Relaxed crystal structures

Y6As5Te (C2/m), relaxed in r2SCAN:
{"group": "C2/m", "cell": {"a": 7.208, "b": 12.471, "c": 7.2, "beta": 109.55}, "sites": [["Y", "4i", 0.2371, 0, 0.7576], ["Y", "8j", 0.2391, 0.1746, 0.2417], ["As", "2a", 0, 0, 0], ["As", "4g", 0, 0.3377, 0], ["As", "4h", 0, 0.1672, 0.5], ["Te", "2d", 0, 0.5, 0.5]]}

Sc6Bi5Te (C2/m), relaxed in r2SCAN:
{"group": "C2/m", "cell": {"a": 7.332, "b": 12.715, "c": 7.334, "beta": 109.44}, "sites": [["Sc", "4i", 0.2484, 0, 0.7516], ["Sc", "8j", 0.2485, 0.1678, 0.2488], ["Bi", "2a", 0, 0, 0], ["Bi", "4g", 0, 0.334, 0], ["Bi", "4h", 0, 0.1668, 0.5], ["Te", "2d", 0, 0.5, 0.5]]}

Y6Sb5Te (C2/m), relaxed in r2SCAN:
{"group": "C2/m", "cell": {"a": 7.593, "b": 13.167, "c": 7.594, "beta": 109.45}, "sites": [["Y", "4i", 0.2446, 0, 0.7526], ["Y", "8j", 0.2454, 0.1698, 0.246], ["Sb", "2a", 0, 0, 0], ["Sb", "4g", 0, 0.3356, 0], ["Sb", "4h", 0, 0.1672, 0.5], ["Te", "2d", 0, 0.5, 0.5]]}

Y5Sb4 (I4/m), relaxed in r2SCAN:
{"group": "I4/m", "cell": {"a": 9.673, "c": 6.137}, "sites": [["Y", "2b", 0, 0, 0.5], ["Y", "8h", 0.3, 0.1015, 0], ["Sb", "8h", 0.201, 0.4013, 0]]}

Y6Sb5 (C2/m), relaxed in r2SCAN:
{"group": "C2/m", "cell": {"a": 7.523, "b": 13.01, "c": 7.533, "beta": 109.43}, "sites": [["Y", "4i", 0.2482, 0, 0.7533], ["Y", "8j", 0.2487, 0.1678, 0.2499], ["Sb", "2a", 0, 0, 0], ["Sb", "4g", 0, 0.3331, 0], ["Sb", "4h", 0, 0.1665, 0.5]]}
